Relaxed structures: Fm-3m ScSb(100) on Fm-3m CrN(100)

2 cells of ScSb(100) on 2 of CrN(100), with [010] along [01-1]; the film is strained by +1.7% and −1.8% in the plane and +0.2% along its normal. The learned potential PET-MAD placed the film on the substrate, for up to three pairs of terminations. DFT then relaxed up to 6 Å on each side of the interface, with the rest of the substrate held and the rest of the film rigid, and the same atoms of each slab alone.

The strained slab of Fm-3m ScSb(100) alone (8 Sb and 8 Sc atoms), relaxed in r2SCAN+rVV10:
16
Lattice="0 5.7655 0 -5.9706 0 0 0 0 22.4" pbc="T T F"
Sb -1.476 1.409 6.674
Sb -4.461 4.291 6.674
Sc -4.461 1.408 6.948
Sc -1.476 4.291 6.948
Sc -1.477 1.405 9.672
Sc -4.462 4.288 9.672
Sb -4.462 1.405 9.793
Sb -1.477 4.288 9.793
Sb -1.478 1.401 12.626
Sb -4.463 4.283 12.626
Sc -4.462 1.399 12.72
Sc -1.477 4.282 12.72
Sc -1.478 1.405 15.454
Sc -4.464 4.288 15.454
Sb -4.461 1.403 15.757
Sb -1.476 4.285 15.757
